Relaxed surfaces of Pt2ZnAl (P4/mmm)

Miller indices refer to the conventional cell with roughly a = 2.8 Å, c = 7.1 Å. A slab's termination, or an adsorbate's site, needn't be the most stable one. Unless it was free, the lattice is the bulk crystal's, which may come from another functional.

A (102) slab (4 Al, 8 Pt and 4 Zn atoms), relaxed in RPBE:
16
Lattice="2.8811 0 0 0 9.2331 0 0 0 21.1078" pbc="T T F"
Pt 0 4.662 7.107
Zn 1.441 7.05 7.061
Al 1.441 2.498 7.232
Pt 0 0.293 7.313
Zn 1.441 4.891 9.276
Al 1.441 0.307 9.433
Pt 0 7.311 9.467
Pt 0 2.527 9.579
Pt 0 5.15 11.529
Pt 0 0.367 11.641
Al 1.441 7.371 11.675
Zn 1.441 2.786 11.831
Pt 0 7.385 13.795
Al 1.441 5.179 13.876
Zn 1.441 0.627 14.047
Pt 0 3.016 14.001

A (102) slab with CO added as an adsorbate (8 Al, 1 C, 1 O, 16 Pt and 8 Zn atoms), relaxed in RPBE with the first 16 atoms held:
34
Lattice="5.7622 0 0 0 9.2331 0 0 0 21.1078" pbc="T T F"
Zn 1.441 7.05 5.811
Zn 4.322 7.05 5.811
Pt 0 4.662 5.857
Pt 2.881 4.662 5.857
Al 1.441 2.498 5.982
Al 4.322 2.498 5.982
Pt 0 0.293 6.063
Pt 2.881 0.293 6.063
Zn 1.441 4.891 8.026
Zn 4.322 4.891 8.026
Al 1.441 0.307 8.183
Al 4.322 0.307 8.183
Pt 0 7.311 8.217
Pt 2.881 7.311 8.217
Pt 0 2.527 8.329
Pt 2.881 2.527 8.329
Pt 2.881 5.24 10.311
Pt 0 0.483 10.392
Pt 2.881 0.466 10.367
Pt 0 5.2 10.394
Al 1.44 7.466 10.404
Al 4.322 7.466 10.404
Zn 1.415 2.877 10.581
Zn 4.348 2.876 10.581
Pt 0 7.686 12.531
Pt 2.881 7.686 12.544
Al 1.472 5.54 12.64
Al 4.291 5.54 12.64
Zn 1.469 0.867 12.732
Zn 4.294 0.867 12.732
Pt 2.881 3.311 12.691
Pt 0 3.431 12.95
C 0.001 3.288 14.833
O 0.002 3.196 15.987

A (102) slab with CO added as an adsorbate (8 Al, 1 C, 1 O, 16 Pt and 8 Zn atoms), relaxed in RPBE with the first 16 atoms held:
34
Lattice="5.7622 0 0 0 9.2331 0 0 0 21.1078" pbc="T T F"
Zn 1.441 7.05 5.811
Zn 4.322 7.05 5.811
Pt 0 4.662 5.857
Pt 2.881 4.662 5.857
Al 1.441 2.498 5.982
Al 4.322 2.498 5.982
Pt 0 0.293 6.063
Pt 2.881 0.293 6.063
Zn 1.441 4.891 8.026
Zn 4.322 4.891 8.026
Al 1.441 0.307 8.183
Al 4.322 0.307 8.183
Pt 0 7.311 8.217
Pt 2.881 7.311 8.217
Pt 0 2.527 8.329
Pt 2.881 2.527 8.329
Pt 2.884 5.109 10.311
Pt 5.759 5.108 10.311
Pt 2.885 0.415 10.381
Pt 5.758 0.415 10.381
Al 1.44 7.386 10.39
Al 4.322 7.368 10.396
Zn 1.441 2.783 10.633
Zn 4.322 2.794 10.626
Al 1.441 5.37 12.547
Pt 2.894 7.492 12.519
Pt 5.749 7.491 12.52
Zn 1.44 0.53 12.722
Al 4.32 5.32 12.706
Zn 4.321 0.693 12.793
Pt 0.017 3.159 12.97
Pt 2.862 3.156 12.97
C 1.44 2.958 14.448
O 1.438 2.86 15.623

A (102) slab (8 Al, 16 Pt and 8 Zn atoms), relaxed in RPBE with the first 16 atoms held:
32
Lattice="5.7622 0 0 0 9.2331 0 0 0 21.1078" pbc="T T F"
Zn 1.441 7.05 5.811
Zn 4.322 7.05 5.811
Pt 0 4.662 5.857
Pt 2.881 4.662 5.857
Al 1.441 2.498 5.982
Al 4.322 2.498 5.982
Pt 0 0.293 6.063
Pt 2.881 0.293 6.063
Zn 1.441 4.891 8.026
Zn 4.322 4.891 8.026
Al 1.441 0.307 8.183
Al 4.322 0.307 8.183
Pt 0 7.311 8.217
Pt 2.881 7.311 8.217
Pt 0 2.527 8.329
Pt 2.881 2.527 8.329
Pt 0 5.133 10.282
Pt 2.881 5.133 10.281
Pt 0 0.336 10.402
Pt 2.881 0.336 10.401
Al 1.44 7.346 10.429
Al 4.322 7.346 10.429
Zn 1.441 2.763 10.571
Zn 4.322 2.763 10.571
Al 1.441 5.138 12.616
Al 4.322 5.138 12.616
Pt 0 7.347 12.553
Pt 2.881 7.349 12.553
Pt 0 2.977 12.737
Pt 2.881 2.982 12.737
Zn 1.441 0.595 12.799
Zn 4.322 0.595 12.799

A (102) slab (7 Al, 14 Pt and 7 Zn atoms), relaxed in r2SCAN+rVV10:
28
Lattice="2.8273 0 0 0 9.0468 0 0 0 27.5606" pbc="T T F"
Zn 1.414 6.78 7.026
Al 1.414 2.333 7.117
Pt 0 0.13 7.24
Pt 0 4.491 7.291
Al 1.414 0.226 9.309
Pt 0 2.413 9.394
Zn 1.414 4.732 9.421
Pt 0 7.054 9.39
Pt 0 0.559 11.519
Al 1.414 7.422 11.525
Zn 1.414 2.9 11.606
Pt 0 5.227 11.641
Pt 0 7.812 13.703
Zn 1.414 1.095 13.78
Al 1.414 5.618 13.78
Pt 0 3.424 13.857
Pt 0 6.009 15.92
Pt 0 1.631 16.042
Al 1.414 3.814 16.035
Zn 1.414 8.336 15.955
Zn 1.414 6.504 18.14
Pt 0 4.182 18.171
Pt 0 8.823 18.167
Al 1.414 1.964 18.251
Pt 0 2.059 20.321
Pt 0 6.745 20.269
Al 1.414 8.903 20.444
Zn 1.414 4.456 20.534

A (001) slab (4 Al, 8 Pt and 4 Zn atoms), relaxed in r2SCAN+rVV10:
16
Lattice="2.8273 0 0 0 5.6545 0 0 0 28.3439" pbc="T T F"
Zn 1.414 4.241 7.369
Pt 0 0.022 9.019
Pt 0 2.805 9.019
Al 1.414 1.414 10.642
Al 1.414 4.241 10.631
Pt 0 2.828 12.345
Pt 0 5.654 12.345
Zn 1.414 1.414 14.173
Zn 1.414 4.241 14.171
Pt 0 0.001 15.999
Pt 0 2.827 15.999
Al 1.414 1.414 17.713
Al 1.414 4.241 17.702
Pt 0 2.849 19.324
Pt 0 5.633 19.324
Zn 1.414 1.414 20.974

A (103) slab (14 Al, 28 Pt and 14 Zn atoms), relaxed in r2SCAN+rVV10:
56
Lattice="2.8273 0 0 0 22.0737 0 0 0 26.8832" pbc="T T F"
Zn 1.414 21.96 7.256
Pt 0 1.995 7.689
Pt 0 12.849 7.722
Al 1.414 4.07 8.101
Al 1.414 14.865 8.102
Zn 1.414 8.177 8.711
Pt 0 16.856 8.729
Zn 1.414 19.001 8.668
Pt 0 6.024 8.763
Pt 0 21.139 9.32
Pt 0 10.252 9.44
Al 1.414 1.339 9.715
Al 1.414 12.392 9.726
Pt 0 3.455 10.322
Pt 0 14.498 10.421
Zn 1.414 5.656 10.886
Zn 1.414 16.701 10.879
Pt 0 7.907 11.258
Pt 0 18.926 11.261
Al 1.414 10.068 11.537
Al 1.414 21.073 11.515
Pt 0 1.135 11.898
Pt 0 12.201 11.98
Zn 1.414 3.437 12.59
Zn 1.414 14.449 12.667
Pt 0 5.716 13.136
Pt 0 16.728 13.136
Al 1.414 7.864 13.442
Al 1.414 18.901 13.442
Pt 0 10.013 13.747
Pt 0 21.074 13.747
Zn 1.414 1.279 14.217
Zn 1.414 12.292 14.293
Pt 0 3.528 14.904
Pt 0 14.593 14.985
Al 1.414 5.661 15.346
Al 1.414 16.729 15.368
Pt 0 7.822 15.625
Pt 0 18.876 15.622
Zn 1.414 10.072 15.998
Zn 1.414 21.102 16.004
Pt 0 1.23 16.463
Pt 0 12.273 16.562
Al 1.414 3.337 17.157
Al 1.414 14.39 17.168
Pt 0 5.477 17.444
Pt 0 16.664 17.563
Pt 0 9.705 18.12
Zn 1.414 7.551 18.172
Zn 1.414 18.801 18.215
Pt 0 20.946 18.154
Al 1.414 0.863 18.781
Al 1.414 11.658 18.782
Pt 0 2.879 19.161
Pt 0 13.734 19.195
Zn 1.414 15.842 19.627

A (101) slab (12 Al, 24 Pt and 12 Zn atoms), relaxed in r2SCAN+rVV10:
48
Lattice="2.8273 0 0 0 15.2137 0 0 0 29.9684" pbc="T T F"
Zn 1.414 14.677 7.267
Pt 0 4.976 7.841
Pt 0 12.645 7.925
Al 1.414 3.026 8.322
Al 1.414 10.569 8.277
Pt 0 0.985 8.9
Pt 0 8.59 9.047
Zn 1.414 6.358 9.504
Zn 1.414 13.766 9.826
Pt 0 11.434 10.444
Pt 0 3.961 10.475
Al 1.414 1.845 10.943
Al 1.414 9.332 11.01
Pt 0 7.199 11.678
Pt 0 15.001 11.689
Zn 1.414 12.662 12.344
Zn 1.414 5.029 12.411
Pt 0 2.725 12.999
Pt 0 10.366 13.003
Al 1.414 8.258 13.613
Al 1.414 0.667 13.679
Pt 0 13.774 14.326
Pt 0 6.221 14.386
Zn 1.414 3.938 14.978
Zn 1.414 11.527 14.991
Pt 0 1.691 15.643
Pt 0 9.244 15.583
Al 1.414 14.797 16.29
Al 1.414 7.207 16.356
Pt 0 5.099 16.965
Pt 0 12.739 16.97
Zn 1.414 2.803 17.625
Zn 1.414 10.435 17.557
Pt 0 0.464 18.28
Pt 0 8.265 18.29
Al 1.414 6.133 18.958
Al 1.414 13.62 19.026
Pt 0 4.031 19.525
Pt 0 11.504 19.494
Zn 1.414 1.699 20.143
Zn 1.414 9.107 20.464
Pt 0 6.875 20.922
Pt 0 14.48 21.069
Al 1.414 12.439 21.647
Al 1.414 4.896 21.692
Pt 0 2.819 22.044
Pt 0 10.488 22.128
Zn 1.414 0.788 22.701
